Relaxed structures: Pnma LaGaO3(001) on Pnma NdRhO3(100)

1 cell of LaGaO3(001) on 1 of NdRhO3(100), with [100] along [001]; the film is strained by +0.0% and −2.7% in the plane and +1.0% along its normal. The learned potential PET-MAD placed the film on the substrate, for up to three pairs of terminations. DFT then relaxed up to 6 Å on each side of the interface, with the rest of the substrate held and the rest of the film rigid, and the same atoms of each slab alone.

The interface (14 Ga, 14 La, 16 Nd, 90 O and 16 Rh atoms), relaxed in r2SCAN+rVV10:
150
Lattice="5.3421 0 0 0 7.7688 0 0 0 56" pbc="T T F"
O 4.452 0.139 6.97
O 4.451 3.74 6.973
Nd 0.065 5.823 7.552
O 2.324 1.937 7.794
Rh 2.846 0.076 8.088
Rh 2.843 3.796 8.088
O 3.183 5.822 8.126
Nd 5.3 1.939 8.23
O 1.024 4.241 9.162
O 1.027 7.4 9.164
O 3.646 0.324 9.901
O 3.644 3.563 9.904
Nd 2.526 5.825 10.512
O 0.54 1.94 10.631
Rh 0.02 0.004 10.928
Rh 0.021 3.874 10.93
O 4.812 5.824 11.121
Nd 2.769 1.942 11.405
O 1.685 4.293 12.134
O 1.685 7.36 12.134
O 4.356 0.408 12.762
O 4.356 3.476 12.762
Nd 0.135 5.827 13.457
O 2.085 1.942 13.709
Rh 2.671 0 13.904
Rh 2.671 3.884 13.904
O 3.257 5.827 14.098
Nd 5.208 1.942 14.35
O 0.986 4.293 15.045
O 0.986 7.36 15.045
O 3.657 0.408 15.673
O 3.657 3.476 15.673
Nd 2.537 5.827 16.369
O 0.586 1.942 16.621
Rh 0 0 16.815
Rh 0 3.884 16.815
O 4.756 5.827 17.009
Nd 2.806 1.942 17.261
O 1.685 4.293 17.957
O 1.685 7.36 17.957
O 4.356 0.408 18.585
O 4.356 3.476 18.585
Nd 0.135 5.827 19.28
O 2.085 1.942 19.532
Rh 2.671 0 19.726
Rh 2.671 3.884 19.726
O 3.257 5.827 19.921
Nd 5.208 1.942 20.172
O 0.986 4.293 20.868
O 0.986 7.36 20.868
O 3.657 0.408 21.496
O 3.657 3.476 21.496
Nd 2.537 5.827 22.192
O 0.586 1.942 22.444
Rh 0 0 22.638
Rh 0 3.884 22.638
O 4.756 5.827 22.832
Nd 2.806 1.942 23.084
O 1.685 4.293 23.78
O 1.685 7.36 23.78
O 4.36 0.406 24.411
O 4.36 3.479 24.41
Nd 0.13 5.827 25.102
O 2.088 1.942 25.369
Rh 2.673 3.895 25.546
Rh 2.673 7.758 25.546
O 3.254 5.827 25.796
Nd 5.211 1.942 25.997
O 0.996 4.301 26.686
O 0.996 7.353 26.686
O 3.647 0.382 27.307
O 3.646 3.503 27.307
Nd 2.505 5.827 28.078
O 0.526 1.942 28.325
Rh 5.323 3.918 28.436
Rh 5.323 7.736 28.436
O 4.752 5.827 28.715
Nd 2.771 1.942 28.815
O 1.596 4.24 29.662
O 1.596 7.414 29.662
O 4.247 0.311 30.124
O 4.247 3.574 30.124
La 0.077 5.827 31.136
O 2.376 1.942 31.182
Ga 2.692 3.91 31.281
Ga 2.692 7.744 31.28
La 5.317 1.942 31.512
O 2.972 5.828 31.485
O 1.203 3.96 32.525
O 1.204 7.694 32.524
O 3.849 0.307 32.841
O 3.85 3.578 32.843
O 5.115 5.826 33.768
La 2.686 5.827 33.983
La 2.597 1.943 34.081
Ga 5.313 3.939 34.075
Ga 5.313 7.714 34.074
O 0.13 1.943 34.286
O 1.437 4.181 35.314
O 1.436 7.473 35.315
O 4.12 4.062 35.618
O 4.118 7.591 35.617
O 2.656 1.942 36.463
Ga 2.624 0.001 36.838
La 5.213 1.943 36.848
Ga 2.625 3.884 36.839
La 0.036 5.827 36.828
O 2.592 5.827 37.213
O 1.149 0.265 38.088
O 1.149 3.621 38.087
O 3.821 0.263 38.371
O 3.82 3.623 38.373
O 5.265 5.827 39.245
Ga 5.296 0 39.621
La 2.542 1.942 39.61
Ga 5.295 3.885 39.62
La 2.707 5.827 39.63
O 5.326 1.943 39.995
O 1.429 4.148 40.869
O 1.428 7.506 40.87
O 4.101 4.148 41.155
O 4.098 7.506 41.152
O 2.656 1.942 42.028
Ga 2.624 0.001 42.402
La 5.213 1.943 42.412
Ga 2.625 3.884 42.403
La 0.036 5.827 42.392
O 2.592 5.827 42.777
O 1.149 0.265 43.652
O 1.149 3.621 43.651
O 3.826 0.295 43.931
O 3.826 3.589 43.932
O 5.196 5.827 44.832
Ga 5.279 0.009 45.189
La 2.577 1.943 45.226
Ga 5.279 3.877 45.188
La 2.723 5.828 45.181
O 0.039 1.943 45.565
O 1.451 4.153 46.327
O 1.447 7.495 46.329
O 4.059 4.049 46.766
O 4.056 7.605 46.761
O 2.745 1.942 47.854
Ga 2.46 3.956 47.924
Ga 2.459 7.703 47.924
La 5.292 1.947 47.999
La 5.324 5.831 48.056
O 2.866 5.829 48.367
O 0.884 0.052 48.963
O 0.886 3.835 48.963

The strained slab of Pnma LaGaO3(001) alone (14 Ga, 14 La and 42 O atoms), relaxed in r2SCAN+rVV10:
70
Lattice="5.3421 0 0 0 7.7688 0 0 0 32" pbc="T T F"
O 4.344 3.936 6.671
O 4.344 7.721 6.671
O 2.389 1.944 7.284
La 5.261 1.944 7.556
La 5.303 5.829 7.606
Ga 2.777 0.066 7.705
Ga 2.777 3.822 7.705
O 2.507 5.829 7.774
O 1.172 0.149 8.836
O 1.172 3.74 8.837
O 3.781 0.267 9.303
O 3.781 3.622 9.304
O 5.193 5.828 10.059
La 2.518 1.944 10.449
Ga 5.3 3.897 10.432
La 2.666 5.828 10.388
Ga 5.299 7.76 10.431
O 0.047 1.944 10.769
O 1.426 4.177 11.666
O 1.425 7.48 11.666
O 4.106 4.131 11.99
O 4.105 7.526 11.989
O 2.644 1.944 12.838
Ga 2.612 0.003 13.212
La 5.201 1.944 13.223
Ga 2.613 3.885 13.214
La 0.025 5.829 13.203
O 2.581 5.828 13.588
O 1.138 0.266 14.463
O 1.137 3.623 14.461
O 3.809 0.264 14.745
O 3.808 3.624 14.747
O 5.253 5.828 15.62
Ga 5.284 0.002 15.996
La 2.53 1.944 15.985
Ga 5.284 3.887 15.994
La 2.696 5.829 16.005
O 5.314 1.944 16.37
O 1.417 4.149 17.243
O 1.416 7.508 17.245
O 4.09 4.149 17.53
O 4.086 7.508 17.527
O 2.644 1.944 18.402
Ga 2.612 0.003 18.776
La 5.201 1.944 18.787
Ga 2.613 3.885 18.778
La 0.025 5.829 18.767
O 2.581 5.828 19.152
O 1.138 0.266 20.027
O 1.137 3.623 20.025
O 3.815 0.296 20.305
O 3.815 3.59 20.307
O 5.184 5.828 21.206
Ga 5.267 0.011 21.563
La 2.565 1.944 21.601
Ga 5.268 3.879 21.562
La 2.711 5.829 21.555
O 0.027 1.944 21.939
O 1.439 4.154 22.701
O 1.435 7.496 22.704
O 4.048 4.05 23.14
O 4.045 7.606 23.135
O 2.733 1.944 24.229
Ga 2.448 3.958 24.299
Ga 2.447 7.704 24.299
La 5.28 1.948 24.374
La 5.313 5.832 24.431
O 2.855 5.831 24.742
O 0.872 0.054 25.338
O 0.874 3.837 25.338

The interface (14 Ga, 14 La, 16 Nd, 90 O and 16 Rh atoms), relaxed in r2SCAN+rVV10:
150
Lattice="5.3421 0 0 0 7.7688 0 0 0 56" pbc="T T F"
O 4.452 0.139 6.95
O 4.451 3.74 6.952
Nd 0.065 5.823 7.531
O 2.324 1.937 7.773
Rh 2.846 0.076 8.067
Rh 2.843 3.796 8.068
O 3.183 5.822 8.105
Nd 5.3 1.939 8.209
O 1.024 4.241 9.142
O 1.027 7.4 9.143
O 3.646 0.324 9.88
O 3.644 3.563 9.883
Nd 2.526 5.825 10.491
O 0.54 1.94 10.61
Rh 0.02 0.004 10.908
Rh 0.021 3.874 10.91
O 4.812 5.824 11.1
Nd 2.769 1.942 11.384
O 1.685 4.293 12.113
O 1.685 7.36 12.113
O 4.356 0.408 12.741
O 4.356 3.476 12.741
Nd 0.135 5.827 13.437
O 2.085 1.942 13.689
Rh 2.671 0 13.883
Rh 2.671 3.884 13.883
O 3.257 5.827 14.077
Nd 5.208 1.942 14.329
O 0.986 4.293 15.025
O 0.986 7.36 15.025
O 3.657 0.408 15.653
O 3.657 3.476 15.653
Nd 2.537 5.827 16.348
O 0.586 1.942 16.6
Rh 0 0 16.794
Rh 0 3.884 16.794
O 4.756 5.827 16.989
Nd 2.806 1.942 17.241
O 1.685 4.293 17.936
O 1.685 7.36 17.936
O 4.356 0.408 18.564
O 4.356 3.476 18.564
Nd 0.135 5.827 19.26
O 2.085 1.942 19.512
Rh 2.671 0 19.706
Rh 2.671 3.884 19.706
O 3.257 5.827 19.9
Nd 5.208 1.942 20.152
O 0.986 4.293 20.848
O 0.986 7.36 20.848
O 3.657 0.408 21.476
O 3.657 3.476 21.476
Nd 2.537 5.827 22.171
O 0.586 1.942 22.423
Rh 0 0 22.617
Rh 0 3.884 22.617
O 4.756 5.827 22.811
Nd 2.806 1.942 23.063
O 1.685 4.293 23.759
O 1.685 7.36 23.759
O 4.36 0.406 24.39
O 4.36 3.479 24.39
Nd 0.13 5.827 25.082
O 2.088 1.942 25.348
Rh 2.673 3.895 25.526
Rh 2.673 7.758 25.526
O 3.254 5.827 25.776
Nd 5.211 1.942 25.977
O 0.996 4.301 26.666
O 0.996 7.352 26.666
O 3.647 0.381 27.286
O 3.647 3.503 27.287
Nd 2.505 5.827 28.057
O 0.526 1.942 28.304
Rh 5.323 3.918 28.416
Rh 5.323 7.736 28.416
O 4.753 5.827 28.695
Nd 2.771 1.942 28.795
O 1.597 4.239 29.641
O 1.597 7.414 29.642
O 4.247 0.311 30.103
O 4.248 3.574 30.103
La 0.077 5.826 31.115
O 2.376 1.942 31.162
Ga 2.693 3.91 31.26
Ga 2.693 7.743 31.26
La 5.317 1.942 31.492
O 2.973 5.827 31.464
O 1.204 3.96 32.503
O 1.204 7.693 32.504
O 3.85 0.306 32.821
O 3.849 3.578 32.822
O 5.115 5.827 33.747
La 2.686 5.827 33.961
La 2.598 1.942 34.061
Ga 5.314 3.939 34.054
Ga 5.313 7.714 34.054
O 0.131 1.942 34.265
O 1.438 4.18 35.293
O 1.437 7.473 35.294
O 4.12 4.061 35.599
O 4.119 7.591 35.596
O 2.656 1.942 36.443
Ga 2.624 0.001 36.817
La 5.213 1.942 36.828
Ga 2.625 3.884 36.819
La 0.037 5.827 36.807
O 2.593 5.827 37.192
O 1.15 0.264 38.067
O 1.149 3.621 38.066
O 3.821 0.263 38.35
O 3.82 3.623 38.352
O 5.265 5.826 39.225
Ga 5.296 0 39.6
La 2.542 1.942 39.59
Ga 5.296 3.885 39.599
La 2.708 5.827 39.61
O 5.327 1.942 39.974
O 1.43 4.147 40.848
O 1.429 7.506 40.849
O 4.102 4.148 41.134
O 4.098 7.506 41.132
O 2.656 1.942 42.007
Ga 2.624 0.001 42.381
La 5.213 1.942 42.392
Ga 2.625 3.884 42.383
La 0.037 5.827 42.371
O 2.593 5.827 42.757
O 1.15 0.264 43.631
O 1.149 3.621 43.63
O 3.875 0.301 43.797
O 3.792 3.646 43.966
O 5.288 5.814 44.821
Ga 5.28 0.005 45.153
La 2.571 1.9 45.187
Ga 5.286 3.882 45.162
La 2.642 5.828 45.16
O 5.273 1.958 45.502
O 1.492 4.049 46.271
O 3.839 7.512 46.341
O 1.221 7.602 46.645
O 4.106 4.095 46.926
O 2.619 1.905 47.789
La 5.333 1.987 47.943
Ga 2.445 3.976 47.912
Ga 2.882 7.751 47.925
La 0.018 5.897 48.078
O 2.544 5.917 48.299
O 4.479 0.098 48.981
O 0.922 3.835 48.982

The strained slab of Pnma LaGaO3(001) alone (14 Ga, 14 La and 42 O atoms), relaxed in r2SCAN+rVV10:
70
Lattice="5.3421 0 0 0 7.7688 0 0 0 32" pbc="T T F"
O 4.35 3.942 6.641
O 0.858 7.704 6.626
O 2.649 1.922 7.376
La 5.279 1.927 7.508
La 5.291 5.817 7.641
Ga 2.418 0.039 7.689
Ga 2.815 3.834 7.711
O 2.632 5.839 7.803
O 1.127 3.722 8.708
O 4.098 0.157 8.795
O 1.485 0.172 9.312
O 3.736 3.724 9.366
O 5.277 5.818 10.1
La 2.61 1.938 10.448
Ga 5.303 3.895 10.434
La 2.652 5.86 10.403
Ga 5.304 7.758 10.424
O 5.304 1.946 10.732
O 1.477 4.113 11.618
O 3.92 7.542 11.775
O 1.246 7.468 11.873
O 4.153 4.122 12.039
O 2.646 1.943 12.84
Ga 2.614 0.002 13.215
La 5.203 1.943 13.225
Ga 2.615 3.884 13.216
La 0.027 5.828 13.205
O 2.583 5.827 13.59
O 1.14 0.265 14.465
O 1.139 3.621 14.464
O 3.811 0.263 14.748
O 3.81 3.623 14.75
O 5.255 5.827 15.623
Ga 5.286 0 15.998
La 2.532 1.943 15.987
Ga 5.285 3.886 15.997
La 2.698 5.827 16.007
O 5.316 1.943 16.372
O 1.419 4.148 17.246
O 1.418 7.507 17.247
O 4.092 4.148 17.532
O 4.088 7.506 17.529
O 2.646 1.943 18.405
Ga 2.614 0.002 18.779
La 5.203 1.943 18.789
Ga 2.615 3.884 18.78
La 0.027 5.828 18.769
O 2.583 5.827 19.154
O 1.14 0.265 20.029
O 1.139 3.621 20.028
O 3.865 0.302 20.195
O 3.781 3.647 20.364
O 5.278 5.815 21.219
Ga 5.27 0.006 21.551
La 2.561 1.901 21.584
Ga 5.276 3.883 21.56
La 2.631 5.829 21.558
O 5.263 1.959 21.9
O 1.482 4.05 22.669
O 3.829 7.512 22.738
O 1.211 7.603 23.043
O 4.096 4.095 23.324
O 2.609 1.906 24.187
La 5.323 1.987 24.341
Ga 2.435 3.977 24.31
Ga 2.872 7.752 24.323
La 0.008 5.898 24.476
O 2.534 5.918 24.697
O 4.469 0.099 25.379
O 0.912 3.836 25.38

The interface (14 Ga, 14 La, 16 Nd, 90 O and 16 Rh atoms), relaxed in r2SCAN+rVV10:
150
Lattice="5.3421 0 0 0 7.7688 0 0 0 56" pbc="T T F"
O 4.397 0.103 6.947
O 0.737 3.733 6.917
Nd 5.318 5.808 7.606
O 2.444 1.857 7.699
O 3.002 5.692 8.066
Rh 2.789 7.741 8.093
Nd 5.215 1.9 8.174
Rh 2.333 3.689 8.167
O 0.981 7.432 9.139
O 0.996 4.467 9.378
O 3.762 3.406 9.722
O 3.641 0.295 9.891
O 0.562 1.937 10.604
Nd 2.575 5.853 10.552
Rh 0.026 0.008 10.935
Rh 0.01 3.849 10.982
O 4.814 5.814 11.152
Nd 2.803 1.961 11.376
O 1.685 4.293 12.143
O 1.685 7.36 12.143
O 4.356 0.408 12.771
O 4.356 3.476 12.771
Nd 0.135 5.827 13.467
O 2.085 1.942 13.719
Rh 2.671 0 13.913
Rh 2.671 3.884 13.913
O 3.257 5.827 14.107
Nd 5.208 1.942 14.359
O 0.986 4.293 15.055
O 0.986 7.36 15.055
O 3.657 0.408 15.683
O 3.657 3.476 15.683
Nd 2.537 5.827 16.378
O 0.586 1.942 16.63
Rh 0 0 16.824
Rh 0 3.884 16.824
O 4.756 5.827 17.019
Nd 2.806 1.942 17.271
O 1.685 4.293 17.966
O 1.685 7.36 17.966
O 4.356 0.408 18.594
O 4.356 3.476 18.594
Nd 0.135 5.827 19.29
O 2.085 1.942 19.542
Rh 2.671 0 19.736
Rh 2.671 3.884 19.736
O 3.257 5.827 19.93
Nd 5.208 1.942 20.182
O 0.986 4.293 20.878
O 0.986 7.36 20.878
O 3.657 0.408 21.506
O 3.657 3.476 21.506
Nd 2.537 5.827 22.201
O 0.586 1.942 22.453
Rh 0 0 22.647
Rh 0 3.884 22.647
O 4.756 5.827 22.841
Nd 2.806 1.942 23.093
O 1.685 4.293 23.789
O 1.685 7.36 23.789
O 4.36 0.406 24.42
O 4.36 3.479 24.42
Nd 0.13 5.827 25.112
O 2.088 1.942 25.378
Rh 2.673 3.895 25.556
Rh 2.673 7.758 25.556
O 3.254 5.827 25.805
Nd 5.211 1.943 26.007
O 0.996 4.301 26.696
O 0.996 7.353 26.696
O 3.647 0.382 27.316
O 3.647 3.503 27.316
Nd 2.505 5.827 28.087
O 0.526 1.943 28.334
Rh 5.323 3.918 28.446
Rh 5.323 7.736 28.446
O 4.753 5.827 28.725
Nd 2.771 1.943 28.825
O 1.597 4.24 29.672
O 1.597 7.414 29.672
O 4.247 0.311 30.134
O 4.247 3.574 30.133
La 0.077 5.827 31.145
O 2.376 1.943 31.192
Ga 2.693 3.91 31.29
Ga 2.693 7.744 31.29
La 5.317 1.943 31.522
O 2.973 5.827 31.494
O 1.204 3.961 32.534
O 1.203 7.693 32.533
O 3.85 0.307 32.852
O 3.85 3.578 32.851
O 5.115 5.828 33.778
La 2.686 5.827 33.991
La 2.598 1.943 34.091
Ga 5.313 3.94 34.084
Ga 5.314 7.715 34.085
O 0.131 1.943 34.295
O 1.437 4.181 35.324
O 1.439 7.474 35.323
O 4.119 4.062 35.626
O 4.121 7.593 35.629
O 2.656 1.943 36.473
Ga 2.626 0.002 36.849
Ga 2.625 3.884 36.847
La 0.037 5.827 36.837
La 5.214 1.943 36.858
O 2.593 5.828 37.223
O 1.15 0.265 38.096
O 1.15 3.621 38.097
O 3.82 0.263 38.382
O 3.821 3.623 38.38
O 5.265 5.828 39.255
Ga 5.296 0 39.629
La 2.542 1.943 39.62
Ga 5.296 3.886 39.63
La 2.708 5.827 39.64
O 5.327 1.943 40.005
O 1.429 4.148 40.88
O 1.43 7.507 40.878
O 4.099 4.148 41.162
O 4.102 7.507 41.165
O 2.656 1.943 42.037
Ga 2.626 0.002 42.413
La 5.214 1.943 42.422
Ga 2.625 3.884 42.411
La 0.037 5.827 42.402
O 2.593 5.828 42.787
O 1.15 0.265 43.66
O 1.15 3.621 43.662
O 3.875 3.584 43.828
O 3.792 0.239 43.997
O 5.288 5.84 44.851
Ga 5.287 0.003 45.192
La 2.571 1.985 45.217
Ga 5.28 3.88 45.183
La 2.642 5.826 45.19
O 5.273 1.927 45.532
O 1.493 7.605 46.301
O 3.839 4.143 46.371
O 1.221 4.052 46.675
O 4.107 7.56 46.956
O 2.619 1.98 47.819
Ga 2.445 7.678 47.942
La 5.333 1.899 47.973
Ga 2.883 3.903 47.955
La 0.019 5.757 48.108
O 2.544 5.737 48.329
O 0.922 0.05 49.013
O 4.48 3.787 49.011
